Relaxed structures: P63/mmc MnAs(10-10) on F-43m GaP(100)

3 cells of MnAs(10-10) on 4 of GaP(100), with [0001] along [001]; the film is strained by −3.0% and −4.4% in the plane and +4.1% along its normal. The learned potential PET-MAD placed the film on the substrate, for up to three pairs of terminations. DFT then relaxed up to 6 Å on each side of the interface, with the rest of the substrate held and the rest of the film rigid, and the same atoms of each slab alone.

The interface (24 As, 28 Ga, 24 Mn and 28 P atoms), relaxed in r2SCAN+rVV10:
104
Lattice="3.8427 3.8427 0 -7.6854 7.6854 0 0 0 46.08" pbc="T T F"
P -1.919 3.831 6.963
P -5.761 7.674 6.963
Ga -3.376 3.841 8.656
Ga -0.467 3.842 8.66
Ga -7.219 7.684 8.656
Ga -4.31 7.685 8.66
P 0.002 1.92 9.938
P -3.841 5.763 9.938
P 0 5.765 9.938
P -3.843 9.608 9.938
Ga 1.923 1.947 11.318
Ga 1.922 5.737 11.316
Ga -1.92 5.79 11.318
Ga -1.92 9.58 11.316
P -1.922 3.842 12.66
P 1.921 3.842 12.687
P -5.765 7.684 12.66
P -1.922 7.685 12.687
Ga 0 0 14.026
Ga -3.843 3.843 14.026
Ga 0 3.843 14.026
Ga -3.843 7.685 14.026
P 0 1.921 15.385
P -3.843 5.764 15.385
P 0 5.764 15.385
P -3.843 9.607 15.385
Ga -1.921 1.921 16.744
Ga 1.921 1.921 16.744
Ga -5.764 5.764 16.744
Ga -1.921 5.764 16.744
P -1.921 3.843 18.102
P 1.921 3.843 18.102
P -5.764 7.685 18.102
P -1.921 7.685 18.102
Ga 0 0 19.461
Ga -3.843 3.843 19.461
Ga 0 3.843 19.461
Ga -3.843 7.685 19.461
P -0.049 1.934 20.817
P -3.781 5.744 20.797
P -3.868 9.616 20.779
P 0.02 5.756 20.87
Ga -5.743 5.767 22.036
Ga 1.882 2.05 22.134
Ga -1.904 5.715 22.246
Ga 1.933 5.678 22.308
P -5.778 7.712 23.316
P -2.033 7.748 23.436
P -1.95 3.797 23.706
P 1.767 3.786 23.687
Ga -3.971 7.912 24.746
Ga -3.813 11.421 24.659
Ga -4.008 4.024 24.784
Ga -0.996 3.502 25.895
P 0.523 1.712 26.017
P -4.11 6.016 26.021
As -3.674 9.638 26.582
As 1.392 4.636 26.873
As -0.994 6.905 26.915
Mn -0.164 0.375 27.897
Mn 1.795 2.27 27.87
Mn -5.297 5.42 27.901
Mn -3.307 7.281 27.857
Mn -2.656 2.889 28.132
Mn -0.746 4.796 28.127
As -5.569 7.691 29.014
As -3.041 5.116 29.148
As -0.401 2.563 29.164
As 2.746 3.195 30.086
As -2.388 8.315 30.082
As 0.191 5.752 30.239
Mn -6.537 6.715 31.22
Mn -4.618 8.647 31.227
Mn -1.399 1.577 31.291
Mn 0.535 3.511 31.315
Mn -4.003 4.164 31.288
Mn -2.066 6.093 31.287
As 0.826 1.274 32.371
As -1.736 3.836 32.371
As -4.297 6.397 32.371
As 1.467 4.476 33.494
As -1.095 7.038 33.494
As -3.657 9.6 33.494
Mn -0.134 0.313 34.616
Mn 1.787 2.235 34.616
Mn -2.696 2.875 34.616
Mn -0.775 4.796 34.616
Mn -5.258 5.437 34.616
Mn -3.337 7.358 34.616
As -0.455 2.555 35.739
As -3.016 5.117 35.739
As -5.578 7.678 35.739
As 2.748 3.195 36.862
As 0.186 5.757 36.862
As -2.376 8.319 36.862
Mn -1.415 1.594 37.984
Mn 0.506 3.515 37.984
Mn -3.977 4.156 37.984
Mn -2.056 6.077 37.984
Mn -6.539 6.718 37.984
Mn -4.617 8.639 37.984
As 0.826 1.274 39.107
As -1.736 3.836 39.107
As -4.297 6.397 39.107

The strained slab of P63/mmc MnAs(10-10) alone (24 As and 24 Mn atoms), relaxed in r2SCAN+rVV10:
48
Lattice="3.8427 3.8427 0 -7.6854 7.6854 0 0 0 25.6" pbc="T T F"
As 1.414 4.438 6.661
As -1.148 7 6.661
As -3.71 9.561 6.661
Mn -0.218 0.245 7.827
Mn 1.763 2.225 7.825
Mn -2.779 2.807 7.827
Mn -0.799 4.787 7.825
Mn -5.341 5.368 7.827
Mn -3.361 7.349 7.825
As -0.508 2.516 8.882
As -3.07 5.078 8.882
As -5.631 7.64 8.882
As 2.694 3.156 10.037
As 0.132 5.718 10.037
As -2.43 8.28 10.037
Mn -1.468 1.556 11.123
Mn 0.452 3.476 11.124
Mn -4.03 4.118 11.123
Mn -2.11 6.038 11.124
Mn -6.592 6.68 11.123
Mn -4.672 8.6 11.124
As 0.772 1.235 12.239
As -1.789 3.797 12.239
As -4.351 6.359 12.239
As 1.413 4.437 13.361
As -1.149 6.999 13.361
As -3.711 9.561 13.361
Mn -0.188 0.274 14.484
Mn 1.733 2.196 14.484
Mn -2.75 2.836 14.484
Mn -0.829 4.757 14.484
Mn -5.312 5.398 14.484
Mn -3.39 7.319 14.484
As -0.508 2.516 15.607
As -3.07 5.078 15.607
As -5.632 7.639 15.607
As 2.694 3.156 16.729
As 0.132 5.718 16.729
As -2.43 8.28 16.729
Mn -1.469 1.555 17.852
Mn 0.452 3.477 17.852
Mn -4.031 4.117 17.852
Mn -2.11 6.038 17.852
Mn -6.593 6.679 17.852
Mn -4.671 8.6 17.852
As 0.772 1.235 18.975
As -1.789 3.797 18.975
As -4.351 6.359 18.975

The interface (24 As, 28 Ga, 24 Mn and 28 P atoms), relaxed in r2SCAN+rVV10:
104
Lattice="3.8427 3.8427 0 -7.6854 7.6854 0 0 0 44.8" pbc="T T F"
Ga 1.922 1.923 6.921
Ga -1.921 5.766 6.921
P -1.916 3.591 7.052
P 1.925 4.096 7.052
P -5.759 7.434 7.052
P -1.918 7.939 7.052
Ga -3.838 3.842 8.499
Ga 0.003 3.841 8.499
Ga -7.681 7.685 8.499
Ga -3.84 7.684 8.499
P 0.007 1.92 9.884
P -3.836 5.762 9.884
P -0.002 5.763 9.882
P -3.845 9.605 9.882
Ga -1.92 1.922 11.231
Ga -5.763 5.765 11.231
Ga -1.917 5.763 11.238
Ga -5.759 9.606 11.238
P -1.921 3.843 12.592
P 1.921 3.843 12.592
P -5.764 7.685 12.592
P -1.921 7.685 12.592
Ga 0 0 13.95
Ga -3.843 3.843 13.95
Ga 0 3.843 13.95
Ga -3.843 7.685 13.95
P 0 1.921 15.309
P -3.843 5.764 15.309
P 0 5.764 15.309
P -3.843 9.607 15.309
Ga -1.921 1.921 16.668
Ga 1.921 1.921 16.668
Ga -5.764 5.764 16.668
Ga -1.921 5.764 16.668
P -1.921 3.843 18.026
P 1.921 3.843 18.026
P -5.764 7.685 18.026
P -1.921 7.685 18.026
Ga 0.005 3.795 19.364
Ga -3.855 3.86 19.38
Ga -7.677 7.692 19.415
Ga -3.841 7.723 19.39
P -0.007 5.724 20.66
P -3.896 5.803 20.727
P 0.049 1.925 20.805
P -3.801 9.623 20.806
Ga -1.934 5.722 21.983
Ga 1.883 5.765 22.03
Ga -5.735 5.851 22.238
Ga -5.69 9.539 22.208
P -2.265 3.814 23.357
P -1.829 7.579 23.374
P 1.704 3.9 23.456
P -5.822 7.752 23.706
Ga -0.344 4.023 24.553
Ga -3.736 7.368 24.704
As -0.21 7.324 25.17
As 2.486 4.621 25.559
As -2.827 9.549 25.742
Mn -6.687 8.137 26.351
Mn -4.339 5.573 26.625
Mn -1.633 3.073 26.663
Mn 0.222 5.083 26.729
Mn -4.876 10.159 26.925
Mn -2.445 7.502 27.003
As 0.547 2.694 27.811
As -2.061 5.25 27.789
As -4.702 7.82 27.897
As 1.18 5.946 28.872
As -1.34 8.55 28.939
As -3.87 11.134 28.943
Mn -0.43 1.805 30.035
Mn 1.517 3.703 29.998
Mn -2.958 4.33 30.027
Mn -1.058 6.273 29.996
Mn -3.618 8.839 30.02
Mn -5.547 6.908 30.104
As -0.726 4.037 31.132
As -3.288 6.599 31.132
As -5.85 9.161 31.132
As 2.476 4.678 32.255
As -0.085 7.239 32.255
As -2.647 9.801 32.255
Mn -1.686 3.077 33.377
Mn 0.235 4.998 33.377
Mn -4.248 5.638 33.377
Mn -2.327 7.56 33.377
Mn -6.81 8.2 33.377
Mn -4.889 10.121 33.377
As 0.555 2.756 34.5
As -2.007 5.318 34.5
As -4.569 7.88 34.5
As 1.195 5.959 35.623
As -1.366 8.52 35.623
As -3.928 11.082 35.623
Mn -0.406 1.796 36.745
Mn 1.516 3.717 36.745
Mn -2.967 4.357 36.745
Mn -1.046 6.279 36.745
Mn -5.529 6.919 36.745
Mn -3.608 8.841 36.745
As -0.726 4.037 37.868
As -3.288 6.599 37.868
As -5.85 9.161 37.868
